Relaxed structures: Ibam Na3AgO2(011) on I-42d CuGaSe2(101)

2 cells of Na3AgO2(011) on 2 of CuGaSe2(101), with [11-1] along [11-1]; the film is strained by +3.6% and +1.0% in the plane and −1.5% along its normal. The learned potential PET-MAD placed the film on the substrate, for up to three pairs of terminations. DFT then relaxed up to 6 Å on each side of the interface, with the rest of the substrate held and the rest of the film rigid, and the same atoms of each slab alone.

The interface (20 Ag, 20 Cu, 20 Ga, 60 Na, 40 O and 40 Se atoms), relaxed in r2SCAN+rVV10:
200
Lattice="-2.7971 6.1885 0 -8.3915 -6.1885 0 0 0 64" pbc="T T F"
Se -7.374 1.667 7.045
Se -1.78 1.667 7.045
Cu -8.472 -5.806 7.736
Cu -5.675 0.382 7.736
Cu -8.714 -3.24 8.331
Cu -5.917 2.949 8.331
Se -9.686 -0.962 8.628
Se -4.092 -0.962 8.628
Ga -8.307 1.01 9.137
Ga -2.712 1.01 9.137
Se -6.971 -3.348 9.882
Se -4.174 2.841 9.882
Ga -5.59 -1.436 10.479
Ga -2.793 4.752 10.479
Se -6.996 0.419 11.117
Se -1.402 0.419 11.117
Cu -8.397 -3.923 11.72
Cu -5.6 2.265 11.72
Se -9.768 -2.063 12.344
Se -4.174 -2.063 12.344
Cu -8.392 -0.199 12.968
Cu -2.797 -0.199 12.968
Se -6.993 -4.535 13.572
Se -4.196 1.654 13.572
Ga -5.594 -2.662 14.215
Ga -2.797 3.527 14.215
Se -7.014 -0.798 14.839
Se -1.42 -0.798 14.839
Ga -8.392 -5.124 15.463
Ga -5.594 1.065 15.463
Se -6.993 2.938 16.106
Se -1.399 2.938 16.106
Cu -8.392 -1.397 16.71
Cu -2.797 -1.397 16.71
Se -9.768 0.466 17.334
Se -4.174 0.466 17.334
Cu -5.594 -3.859 17.958
Cu -2.797 2.329 17.958
Se -6.993 -2.006 18.563
Se -4.196 4.183 18.563
Ga -5.594 -0.133 19.206
Ga -2.797 6.055 19.206
Se -7.014 1.73 19.829
Se -1.42 1.73 19.829
Ga -8.392 -2.595 20.453
Ga -5.594 3.593 20.453
Se -9.79 -0.722 21.096
Se -4.196 -0.722 21.096
Cu -8.392 1.131 21.701
Cu -2.797 1.131 21.701
Se -6.971 -3.194 22.325
Se -4.174 2.994 22.325
Cu -5.594 -1.331 22.948
Cu -2.797 4.858 22.948
Se -6.993 0.523 23.553
Se -1.399 0.523 23.553
Ga -8.392 -3.793 24.196
Ga -5.594 2.396 24.196
Se -9.812 -1.93 24.82
Se -4.217 -1.93 24.82
Ga -8.392 -0.066 25.443
Ga -2.797 -0.066 25.443
Se -7.005 -4.402 26.103
Se -4.178 1.819 26.075
Cu -5.603 -2.552 26.689
Cu -2.766 3.652 26.712
Se -6.971 -0.669 27.291
Se -1.347 -0.657 27.288
Cu -5.614 1.209 27.874
Cu -8.301 -5.035 28.037
Se -9.731 -3.159 28.546
Se -7.027 2.996 28.553
Ga -2.876 -1.263 29.041
Ga -8.416 -1.217 29.152
Se -4.216 0.647 29.741
Se -9.825 0.556 29.981
Ga -2.695 2.435 30.445
Ga -5.528 -3.825 30.544
Se -6.867 -1.769 30.893
Se -4.182 4.37 30.864
Na -3.15 -0.001 32.118
O -7.583 2.1 32.207
O -2.05 2.077 32.15
Ag -6.098 0.558 32.671
Ag -0.391 0.711 32.736
Na -8.87 -2.224 32.805
Na -5.968 3.481 32.914
Na -5.86 -2.382 33.306
Na -3.083 3.811 33.281
O -4.569 -0.589 33.739
O -10.281 -0.601 33.802
Na -8.934 1.197 33.987
Na -3.503 1.361 34.403
O -7.463 -2.768 34.808
O -4.651 3.358 34.862
Ag -8.99 -4.059 35.408
Na -6.192 -0.813 35.466
Ag -6.213 2.104 35.48
Na -3.402 5.4 35.488
Na -8.98 -1.1 35.572
Na -3.352 -1.139 35.573
O -7.716 0.836 36.145
O -2.113 0.863 36.177
Na -6.21 -3.392 36.709
Na -3.357 2.856 36.801
O -10.51 -1.359 37.365
O -4.916 -1.359 37.365
Ag -8.995 -2.651 38.041
Na -6.198 0.535 37.996
Na -0.603 0.535 37.996
Ag -6.198 3.537 38.041
Na -8.996 0.35 38.086
Na -3.402 0.35 38.086
O -7.478 -3.942 38.717
O -4.681 2.247 38.717
Na -6.203 -1.95 39.306
Na -3.406 4.238 39.306
O -7.48 0.044 39.893
O -1.886 0.044 39.893
Na -8.995 -4.252 40.525
Na -6.198 1.937 40.525
Na -6.197 -4.435 40.613
Ag -8.995 -1.25 40.569
Ag -3.401 -1.25 40.569
Na -3.4 1.753 40.613
O -4.917 -2.544 41.244
O -2.12 3.644 41.244
Na -6.193 -0.549 41.832
Na -3.396 5.64 41.832
O -7.713 -4.743 42.42
O -4.916 1.445 42.42
Na -6.199 -3.034 43.141
Na -8.995 -2.85 43.051
Ag -8.995 0.153 43.096
Ag -3.401 0.153 43.096
Na -3.402 3.154 43.141
Na -6.198 3.339 43.051
O -7.478 -1.137 43.772
O -1.883 -1.137 43.772
Na -6.203 0.854 44.36
Na -0.609 0.854 44.36
O -4.683 -3.34 44.948
O -1.886 2.848 44.948
Na -8.995 -1.448 45.579
Na -3.401 -1.448 45.579
Ag -8.995 1.554 45.624
Ag -3.401 1.554 45.624
Na -6.197 -1.631 45.667
Na -3.4 4.557 45.667
O -10.511 0.26 46.299
O -4.917 0.26 46.299
Na -8.99 -3.933 46.887
Na -6.193 2.256 46.887
O -7.713 -1.939 47.474
O -4.916 4.25 47.474
Na -8.995 -0.045 48.106
Na -3.401 -0.045 48.106
Ag -6.198 -3.231 48.151
Na -6.199 -0.23 48.195
Na -0.605 -0.23 48.195
Ag -3.401 2.957 48.151
O -7.478 1.667 48.826
O -1.883 1.667 48.826
Na -9 -2.53 49.415
Na -6.203 3.658 49.415
O -10.277 -0.536 50.002
O -4.683 -0.536 50.002
Na -8.995 1.357 50.634
Na -3.401 1.357 50.634
Ag -6.198 -1.83 50.678
Na -6.197 1.173 50.722
Na -0.603 1.173 50.722
Ag -3.401 4.358 50.678
O -7.714 -3.124 51.353
O -4.917 3.064 51.353
Na -3.399 -1.151 51.923
Na -8.97 -1.082 51.989
O -7.696 0.868 52.526
O -2.132 0.87 52.489
Na -6.211 -3.437 53.107
Na -9.034 -3.597 53.18
Ag -0.592 -0.399 53.182
Na -6.199 2.534 53.247
Na -3.385 2.795 53.179
Ag -6.199 -0.469 53.253
O -4.634 -1.781 53.919
O -10.282 -1.685 53.912
Na -3.39 0.275 54.351
Na -8.953 0.458 54.608
O -7.56 -3.879 54.934
O -4.542 2.329 55.228
Na -8.782 -2.104 55.61
Na -6.149 -2.264 55.691
Na -3.222 -2.165 55.731
Ag -6.046 0.951 55.73
Ag -0.613 1.044 55.681
Na -3.386 4.289 55.657
O -7.413 -0.47 55.989
O -2.093 -0.306 56.177
Na -3.443 1.216 56.985

The strained slab of Ibam Na3AgO2(011) alone (20 Ag, 60 Na and 40 O atoms), relaxed in r2SCAN+rVV10:
120
Lattice="-2.7971 6.1885 0 -8.3915 -6.1885 0 0 0 38.4" pbc="T T F"
Na -3.461 0.535 6.573
O -2.085 2.024 7.399
O -7.477 2.146 7.456
Na -9.035 -2.401 7.807
Na -5.992 -2.331 7.797
Ag -0.624 0.651 7.843
Ag -6.081 0.763 7.79
Na -3.255 3.822 7.929
Na -3.319 -2.417 7.968
O -4.564 -0.557 8.349
O -10.365 -0.646 8.547
Na -8.993 1.252 8.873
Na -3.397 1.401 9.226
O -7.476 -2.745 9.537
O -4.663 3.422 9.705
Ag -8.975 -4.04 10.31
Na -6.219 -0.862 10.275
Na -9.014 -1.07 10.393
Na -3.382 -1.068 10.421
Ag -6.216 2.115 10.355
Na -3.422 5.337 10.357
O -7.728 0.803 11.01
O -2.104 0.856 11.062
Na -6.202 -3.395 11.531
Na -3.378 2.845 11.643
O -10.509 -1.361 12.2
O -4.915 -1.361 12.2
Na -6.197 0.533 12.831
Na -0.602 0.533 12.831
Ag -8.994 -2.653 12.876
Na -8.995 0.348 12.921
Na -3.401 0.348 12.921
Ag -6.197 3.535 12.876
O -7.477 -3.944 13.552
O -4.68 2.245 13.552
Na -6.202 -1.952 14.14
Na -3.405 4.236 14.14
O -7.479 0.042 14.728
O -1.885 0.042 14.728
Na -6.196 -4.437 15.447
Na -8.994 -4.254 15.359
Ag -8.994 -1.252 15.404
Ag -3.4 -1.252 15.404
Na -3.399 1.751 15.447
Na -6.197 1.935 15.359
O -4.916 -2.546 16.079
O -2.119 3.642 16.079
Na -6.192 -0.551 16.666
Na -3.395 5.638 16.666
O -7.712 -4.745 17.254
O -4.915 1.443 17.254
Na -8.994 -2.852 17.886
Ag -8.994 0.151 17.93
Ag -3.4 0.151 17.93
Na -6.197 3.337 17.886
Na -6.198 -3.036 17.975
Na -3.401 3.152 17.975
O -7.477 -1.139 18.606
O -1.883 -1.139 18.606
Na -6.202 0.852 19.195
Na -0.608 0.852 19.195
O -4.682 -3.342 19.782
O -1.885 2.846 19.782
Na -8.994 -1.45 20.414
Na -3.4 -1.45 20.414
Na -6.196 -1.633 20.502
Ag -8.994 1.552 20.458
Ag -3.4 1.552 20.458
Na -3.399 4.555 20.502
O -10.51 0.258 21.133
O -4.916 0.258 21.133
Na -8.989 -3.935 21.721
Na -6.192 2.254 21.721
O -7.712 -1.941 22.309
O -4.915 4.247 22.309
Na -8.994 -0.047 22.94
Na -3.4 -0.047 22.94
Ag -6.197 -3.233 22.985
Na -6.198 -0.232 23.03
Na -0.604 -0.232 23.03
Ag -3.4 2.955 22.985
O -7.477 1.665 23.661
O -1.883 1.665 23.661
Na -8.999 -2.532 24.249
Na -6.202 3.656 24.249
O -10.276 -0.538 24.837
O -4.682 -0.538 24.837
Ag -6.197 -1.832 25.513
Na -8.994 1.355 25.468
Na -3.4 1.355 25.468
Ag -3.4 4.356 25.513
Na -6.196 1.171 25.556
Na -0.601 1.171 25.556
O -7.713 -3.126 26.188
O -4.916 3.062 26.188
Na -3.398 -1.153 26.757
Na -8.969 -1.084 26.823
O -2.131 0.868 27.323
O -7.694 0.866 27.36
Na -6.21 -3.439 27.942
Na -9.034 -3.599 28.015
Ag -0.591 -0.401 28.017
Na -3.384 2.793 28.014
Ag -6.198 -0.471 28.087
Na -6.198 2.532 28.082
O -10.281 -1.687 28.747
O -4.633 -1.783 28.753
Na -3.389 0.273 29.186
Na -8.952 0.456 29.443
O -7.559 -3.881 29.768
O -4.54 2.327 30.062
Na -8.781 -2.106 30.445
Na -6.148 -2.265 30.526
Ag -0.612 1.042 30.516
Na -3.385 4.287 30.491
Na -3.221 -2.167 30.566
Ag -6.045 0.949 30.565
O -7.412 -0.472 30.823
O -2.092 -0.308 31.011
Na -3.442 1.214 31.82

The interface (20 Ag, 20 Cu, 20 Ga, 60 Na, 40 O and 40 Se atoms), relaxed in r2SCAN+rVV10:
200
Lattice="-2.7971 6.1885 0 -8.3915 -6.1885 0 0 0 64" pbc="T T F"
Se -9.774 -0.883 6.821
Se -4.179 -0.883 6.821
Se -7.077 -3.274 7.832
Se -4.28 2.914 7.832
Ga -8.784 0.838 8.009
Ga -3.19 0.838 8.009
Ga -5.606 -1.532 8.605
Ga -2.809 4.657 8.605
Se -6.907 0.423 9.384
Se -1.313 0.423 9.384
Cu -8.279 -3.852 9.825
Cu -5.482 2.336 9.825
Se -9.787 -2.083 10.522
Se -4.193 -2.083 10.522
Cu -8.424 -0.21 11.138
Cu -2.83 -0.21 11.138
Se -6.998 -4.522 11.756
Se -4.201 1.666 11.756
Ga -5.594 -2.662 12.397
Ga -2.797 3.527 12.397
Se -7.014 -0.798 13.021
Se -1.42 -0.798 13.021
Ga -8.392 -5.124 13.645
Ga -5.594 1.065 13.645
Se -6.993 2.938 14.288
Se -1.399 2.938 14.288
Cu -8.392 -1.397 14.892
Cu -2.797 -1.397 14.892
Se -9.768 0.466 15.516
Se -4.174 0.466 15.516
Cu -5.594 -3.859 16.14
Cu -2.797 2.329 16.14
Se -6.993 -2.006 16.744
Se -4.196 4.183 16.744
Ga -5.594 -0.133 17.387
Ga -2.797 6.055 17.387
Se -7.014 1.73 18.011
Se -1.42 1.73 18.011
Ga -8.392 -2.595 18.635
Ga -5.594 3.593 18.635
Se -9.79 -0.722 19.278
Se -4.196 -0.722 19.278
Cu -8.392 1.131 19.882
Cu -2.797 1.131 19.882
Se -6.971 -3.194 20.506
Se -4.174 2.994 20.506
Cu -5.594 -1.331 21.13
Cu -2.797 4.858 21.13
Se -6.993 0.523 21.735
Se -1.399 0.523 21.735
Ga -8.392 -3.793 22.378
Ga -5.594 2.396 22.378
Se -9.812 -1.93 23.001
Se -4.217 -1.93 23.001
Ga -8.392 -0.066 23.625
Ga -2.797 -0.066 23.625
Se -6.993 -4.382 24.268
Se -4.196 1.806 24.268
Cu -5.594 -2.529 24.873
Cu -2.797 3.66 24.873
Se -6.971 -0.665 25.497
Se -1.377 -0.665 25.497
Cu -8.39 -4.996 26.134
Cu -5.586 1.19 26.129
Se -6.994 3.045 26.708
Se -1.4 3.049 26.711
Ga -2.829 -1.271 27.331
Ga -8.38 -1.295 27.362
Se -9.727 0.633 27.944
Se -4.188 0.619 27.989
Ga -2.733 2.464 28.648
Ga -5.527 -3.681 28.665
Se -4.223 4.322 29.221
Se -6.993 -1.835 29.262
Cu -0.401 0.281 29.254
Cu -5.924 0.256 29.485
Se -7.174 1.849 30.631
Se -1.502 1.863 30.604
Cu -5.449 3.345 31.034
Cu -8.136 -2.775 31.058
Na -3.184 5.233 31.9
O -4.58 3.614 32.711
O -7.529 -2.704 32.834
Na -6.194 -4.479 33.013
Na -3.387 1.71 32.997
Ag -8.989 -1.308 33.232
Ag -3.332 -1.24 33.208
Na -6.063 1.77 33.318
Na -8.935 -4.354 33.394
O -10.495 -0.01 33.797
O -4.727 0.075 33.954
Na -6.052 -1.872 34.298
Na -3.319 4.165 34.556
O -7.635 2.197 34.971
O -2.045 2.214 35.061
Na -8.899 0.337 35.661
Na -3.284 0.337 35.708
Ag -6.135 3.494 35.713
Ag -8.91 -2.675 35.753
Na -6.095 0.491 35.803
Na -0.529 0.481 35.806
O -7.391 -1.372 36.391
O -4.606 4.776 36.426
Na -6.12 -3.358 36.936
Na -3.341 2.79 37.018
O -7.398 -5.384 37.592
O -4.6 0.804 37.592
Na -8.913 -1.09 38.223
Na -3.319 -1.089 38.223
Ag -8.913 -4.092 38.268
Na -6.114 -0.905 38.312
Ag -6.115 2.096 38.268
Na -3.317 5.283 38.312
O -4.836 -2.802 38.943
O -2.039 3.387 38.943
Na -8.908 1.395 39.532
Na -3.314 1.395 39.532
O -7.631 -0.599 40.12
O -2.036 -0.599 40.12
Na -8.913 -2.492 40.751
Na -6.117 -2.308 40.839
Ag -6.116 0.696 40.795
Ag -0.521 0.696 40.795
Na -6.115 3.697 40.751
Na -3.32 3.88 40.839
O -7.397 -4.199 41.471
O -4.599 1.99 41.471
Na -8.918 -0.006 42.058
Na -3.323 -0.006 42.058
O -10.195 -2 42.646
O -4.6 -2 42.646
Na -8.913 -3.894 43.277
Ag -6.115 -0.708 43.322
Na -6.116 2.295 43.277
Ag -3.318 5.481 43.322
Na -6.114 -3.709 43.367
Na -3.317 2.479 43.367
O -7.633 0.583 43.998
O -2.039 0.583 43.998
Na -8.908 -1.409 44.587
Na -3.314 -1.409 44.587
O -7.631 -3.403 45.174
O -4.834 2.785 45.174
Na -6.115 0.893 45.806
Na -0.521 0.893 45.806
Ag -6.115 -2.109 45.85
Na -8.914 1.076 45.894
Na -3.32 1.076 45.894
Ag -3.318 4.08 45.85
O -10.194 -0.815 46.525
O -4.599 -0.815 46.525
Na -8.918 -2.811 47.113
Na -6.12 3.378 47.113
O -7.398 1.384 47.701
O -1.803 1.384 47.701
Na -6.116 -0.51 48.332
Na -3.319 5.679 48.332
Ag -6.115 -3.512 48.377
Na -8.912 -0.325 48.422
Na -3.317 -0.325 48.422
Ag -3.318 2.676 48.377
O -7.633 -2.222 49.053
O -4.836 3.967 49.053
Na -8.908 -4.213 49.641
Na -6.111 1.975 49.641
O -10.428 -0.019 50.229
O -4.834 -0.019 50.229
Na -6.115 -1.912 50.86
Na -8.914 -1.728 50.948
Na -3.32 -1.728 50.948
Ag -8.913 1.275 50.905
Ag -3.318 1.275 50.905
Na -3.318 4.277 50.86
O -7.396 2.569 51.58
O -1.802 2.569 51.58
Na -0.523 0.596 52.149
Na -6.14 0.527 52.215
O -4.588 4.763 52.715
O -7.415 -1.423 52.752
Na -6.103 -3.306 53.334
Ag -3.33 -0.156 53.408
Na -3.334 2.839 53.405
Na -6.076 3.042 53.407
Na -8.912 -3.089 53.474
Ag -8.911 -0.086 53.479
O -7.68 -4.962 54.145
O -4.829 1.13 54.139
Na -3.329 5.358 54.578
Na -6.158 -1.012 54.835
O -4.753 -2.864 55.16
O -2.178 3.305 55.454
Na -6.329 1.549 55.837
Na -6.165 -4.48 55.917
Ag -3.309 -1.599 55.908
Na -3.334 1.345 55.883
Na -9.091 -4.578 55.958
Ag -9.065 -1.506 55.957
O -7.698 -0.085 56.215
O -1.829 -0.249 56.403
Na -3.276 4.417 57.212

The interface (20 Ag, 20 Cu, 20 Ga, 60 Na, 40 O and 40 Se atoms), relaxed in r2SCAN+rVV10:
200
Lattice="-2.7971 6.1885 0 -8.3915 -6.1885 0 0 0 64.8" pbc="T T F"
Se -7.374 1.667 6.768
Se -1.78 1.667 6.768
Cu -8.472 -5.806 7.458
Cu -5.675 0.382 7.458
Cu -8.714 -3.24 8.054
Cu -5.917 2.949 8.054
Se -9.686 -0.962 8.351
Se -4.092 -0.962 8.351
Ga -8.307 1.01 8.86
Ga -2.712 1.01 8.86
Se -6.971 -3.348 9.604
Se -4.174 2.841 9.604
Ga -5.59 -1.436 10.201
Ga -2.793 4.752 10.201
Se -6.996 0.419 10.839
Se -1.402 0.419 10.839
Cu -8.397 -3.923 11.443
Cu -5.6 2.265 11.443
Se -9.768 -2.063 12.066
Se -4.174 -2.063 12.066
Cu -8.392 -0.199 12.69
Cu -2.797 -0.199 12.69
Se -6.993 -4.535 13.295
Se -4.196 1.654 13.295
Ga -5.594 -2.662 13.938
Ga -2.797 3.527 13.938
Se -7.014 -0.798 14.562
Se -1.42 -0.798 14.562
Ga -8.392 -5.124 15.185
Ga -5.594 1.065 15.185
Se -6.993 2.938 15.829
Se -1.399 2.938 15.829
Cu -8.392 -1.397 16.433
Cu -2.797 -1.397 16.433
Se -9.768 0.466 17.057
Se -4.174 0.466 17.057
Cu -5.594 -3.859 17.681
Cu -2.797 2.329 17.681
Se -6.993 -2.006 18.285
Se -4.196 4.183 18.285
Ga -5.594 -0.133 18.928
Ga -2.797 6.055 18.928
Se -7.014 1.73 19.552
Se -1.42 1.73 19.552
Ga -8.392 -2.595 20.176
Ga -5.594 3.593 20.176
Se -9.79 -0.722 20.819
Se -4.196 -0.722 20.819
Cu -8.392 1.131 21.423
Cu -2.797 1.131 21.423
Se -6.971 -3.194 22.047
Se -4.174 2.994 22.047
Cu -5.594 -1.331 22.671
Cu -2.797 4.858 22.671
Se -6.993 0.523 23.275
Se -1.399 0.523 23.275
Ga -8.392 -3.793 23.918
Ga -5.594 2.396 23.918
Se -9.812 -1.93 24.542
Se -4.217 -1.93 24.542
Ga -8.392 -0.066 25.166
Ga -2.797 -0.066 25.166
Se -6.972 -4.373 25.809
Se -4.209 1.783 25.822
Cu -5.569 -2.52 26.449
Cu -2.823 3.647 26.418
Se -1.393 -0.665 27.038
Se -6.956 -0.635 27.013
Cu -8.262 -5.113 27.68
Cu -5.515 1.191 27.775
Se -9.674 -3.192 28.126
Se -6.964 3.023 28.293
Ga -8.45 -1.183 28.843
Ga -2.825 -1.246 28.911
Ga -3.152 2.612 29.468
Se -9.859 0.554 29.658
Se -4.246 0.553 29.741
Ga -5.581 -3.803 30.204
Se -6.955 -1.793 30.53
Se -4.06 4.389 30.685
O -7.667 2.085 31.858
Ag -6.223 0.473 32.331
Na -6.147 3.696 32.524
Na -6.206 -2.511 32.906
O -4.852 -0.797 33.415
Na -8.968 1.134 33.578
Na -3.683 1.158 33.656
O -7.491 -3.255 34.538
O -4.9 3.058 34.48
Na -3.684 4.872 34.908
Ag -9.054 -4.505 34.981
Ag -6.403 1.736 35.006
Na -8.979 -1.602 35.106
Na -3.578 -1.401 35.139
Na -6.3 -1.177 35.126
O -7.917 0.392 35.637
O -2.223 0.473 35.614
Na -6.256 -3.793 36.348
Na -3.537 2.419 36.27
O -2.251 4.406 36.78
O -5.042 -1.722 36.973
Ag -9.135 -3.067 37.547
Na -0.719 0.135 37.47
Na -6.327 0.176 37.54
Na -9.15 -0.074 37.574
Na -3.521 -0.024 37.607
Ag -6.316 3.151 37.572
O -7.602 -4.335 38.238
O -4.805 1.853 38.238
Na -6.327 -2.344 38.827
Na -3.53 3.845 38.827
O -7.604 -0.35 39.415
O -2.01 -0.349 39.415
Na -6.322 1.543 40.046
Na -0.728 1.543 40.046
Ag -9.12 -1.644 40.09
Ag -3.525 -1.644 40.09
Na -9.118 1.36 40.134
Na -3.524 1.36 40.134
O -5.041 -2.938 40.766
O -2.244 3.251 40.766
Na -6.317 -0.942 41.353
Na -3.52 5.247 41.353
O -7.837 -5.137 41.941
O -5.04 1.052 41.941
Na -9.119 -3.243 42.572
Ag -9.119 -0.24 42.617
Ag -3.525 -0.24 42.617
Na -6.322 2.946 42.572
Na -6.324 -3.427 42.662
Na -3.526 2.761 42.662
O -7.602 -1.531 43.293
O -4.805 4.658 43.293
Na -6.327 0.461 43.882
Na -0.733 0.461 43.882
O -7.604 2.455 44.469
O -2.01 2.455 44.469
Na -9.12 -1.841 45.101
Na -3.525 -1.841 45.101
Ag -9.12 1.16 45.145
Ag -3.525 1.161 45.145
Na -6.321 -2.025 45.189
Na -3.524 4.164 45.189
O -10.636 -0.134 45.82
O -5.041 -0.133 45.82
Na -9.115 -4.326 46.408
Na -6.317 1.862 46.408
O -7.837 -2.332 46.996
O -5.04 3.856 46.996
Na -9.119 -0.439 47.627
Na -3.525 -0.439 47.627
Ag -6.322 -3.625 47.672
Na -6.324 -0.623 47.717
Ag -3.525 2.564 47.672
Na -3.526 5.565 47.717
O -7.602 1.273 48.348
O -2.008 1.273 48.348
Na -9.124 -2.923 48.936
Na -6.327 3.265 48.936
O -10.401 -0.93 49.524
O -4.807 -0.93 49.524
Ag -6.322 -2.224 50.2
Na -6.321 0.78 50.243
Na -0.727 0.78 50.243
Na -9.12 0.963 50.155
Na -3.525 0.963 50.155
Ag -3.525 3.965 50.2
O -7.838 -3.518 50.875
O -5.041 2.671 50.875
Na -9.115 -1.522 51.463
Na -3.52 -1.522 51.463
O -7.837 0.472 52.05
O -2.243 0.472 52.05
Na -6.312 -3.823 52.68
Ag -6.324 -0.824 52.716
Na -3.51 2.378 52.668
Ag -3.511 5.385 52.727
Na -9.123 -4.022 52.788
Na -6.315 2.181 52.761
O -4.8 -2.122 53.361
O -2.007 4.093 53.461
Na -3.554 -0.109 53.932
Na -9.113 -0.09 53.983
O -4.767 1.926 54.544
O -7.608 -4.333 54.664
Na -3.688 3.883 55.134
Na -8.96 -2.542 55.246
Na -6.252 -2.418 55.19
Ag -6.281 0.581 55.216
Na -3.549 -2.6 55.284
Ag -0.762 0.608 55.33
O -7.811 -0.74 55.812
O -2.312 -0.656 55.842
Na -3.677 1.124 56.473
Na -8.934 1.226 56.537
O -5.021 -2.93 57.042
Na -6.462 -1.2 57.721
Ag -6.386 1.909 57.726
Na -3.59 -1.24 57.858
O -5.029 0.465 58.056

The strained slab of Ibam Na3AgO2(011) alone (20 Ag, 60 Na and 40 O atoms), relaxed in r2SCAN+rVV10:
120
Lattice="-2.7971 6.1885 0 -8.3915 -6.1885 0 0 0 40.32" pbc="T T F"
O -7.632 1.853 7.239
Na -6.252 -2.634 7.42
Ag -6.274 0.4 7.555
Na -6.196 3.51 7.564
O -4.831 -0.94 8.241
Na -3.72 1.088 8.741
Na -8.977 1.183 8.813
O -7.553 -3.224 9.444
O -4.837 3.054 9.473
Ag -9.094 -4.487 9.958
Na -6.308 -1.263 9.987
Na -3.684 4.865 10.031
Na -3.601 -1.458 10.089
Ag -6.375 1.734 10.072
Na -8.966 -1.572 10.17
O -2.245 0.462 10.619
O -7.898 0.384 10.748
Na -3.536 2.409 11.302
Na -6.296 -3.765 11.352
O -2.257 4.411 11.831
O -5.058 -1.748 11.934
Na -6.341 0.144 12.523
Na -0.731 0.152 12.499
Ag -9.144 -3.068 12.574
Na -9.15 -0.063 12.624
Na -3.546 -0.049 12.609
Ag -6.328 3.143 12.577
O -7.612 -4.338 13.252
O -4.815 1.85 13.252
Na -6.337 -2.347 13.841
Na -3.54 3.842 13.841
O -7.614 -0.353 14.428
O -2.02 -0.353 14.428
Ag -9.13 -1.647 15.104
Ag -3.535 -1.647 15.104
Na -9.128 1.356 15.148
Na -3.534 1.356 15.148
Na -6.333 1.54 15.06
Na -0.738 1.54 15.06
O -5.051 -2.941 15.779
O -2.254 3.247 15.779
Na -6.328 -0.945 16.367
Na -3.53 5.243 16.367
O -7.848 -5.14 16.954
O -5.051 1.049 16.954
Na -9.129 -3.246 17.586
Ag -9.13 -0.244 17.631
Ag -3.535 -0.244 17.631
Na -6.332 2.942 17.586
Na -6.334 -3.431 17.675
Na -3.537 2.758 17.675
O -7.612 -1.534 18.306
O -4.815 4.654 18.306
Na -6.337 0.457 18.895
Na -0.743 0.457 18.895
O -7.614 2.451 19.483
O -2.02 2.451 19.483
Na -9.13 -1.844 20.114
Na -3.535 -1.844 20.114
Na -6.331 -2.028 20.202
Ag -9.13 1.157 20.159
Ag -3.535 1.157 20.159
Na -3.534 4.161 20.202
O -10.646 -0.137 20.834
O -5.051 -0.137 20.834
Na -9.125 -4.329 21.422
Na -6.328 1.859 21.422
O -7.848 -2.336 22.009
O -5.051 3.853 22.009
Na -9.129 -0.442 22.64
Na -3.535 -0.442 22.64
Ag -6.333 -3.628 22.685
Na -6.334 -0.626 22.73
Ag -3.535 2.561 22.685
Na -3.537 5.562 22.73
O -7.612 1.27 23.361
O -2.018 1.27 23.361
Na -9.134 -2.927 23.95
Na -6.337 3.262 23.95
O -10.412 -0.933 24.537
O -4.817 -0.933 24.537
Ag -6.333 -2.227 25.213
Na -9.13 0.96 25.169
Na -3.535 0.96 25.169
Ag -3.535 3.962 25.213
Na -6.331 0.776 25.257
Na -0.737 0.776 25.257
O -7.849 -3.521 25.888
O -5.051 2.667 25.888
Na -9.125 -1.525 26.476
Na -3.53 -1.525 26.476
O -7.848 0.469 27.064
O -2.253 0.469 27.064
Na -6.323 -3.826 27.694
Ag -6.334 -0.828 27.73
Na -3.52 2.374 27.682
Ag -3.521 5.382 27.74
Na -9.134 -4.026 27.802
Na -6.325 2.177 27.774
O -4.81 -2.125 28.375
O -2.017 4.09 28.475
Na -3.564 -0.112 28.946
Na -9.123 -0.093 28.997
O -4.777 1.923 29.557
O -7.618 -4.337 29.677
Na -3.698 3.88 30.148
Na -6.262 -2.422 30.203
Ag -6.291 0.577 30.23
Na -3.559 -2.604 30.297
Na -8.971 -2.546 30.26
Ag -0.772 0.604 30.343
O -7.821 -0.744 30.825
O -2.322 -0.659 30.855
Na -3.687 1.121 31.487
Na -8.945 1.222 31.55
O -5.031 -2.934 32.056
Na -6.472 -1.203 32.734
Ag -6.396 1.906 32.74
Na -3.6 -1.243 32.872
O -5.039 0.462 33.07
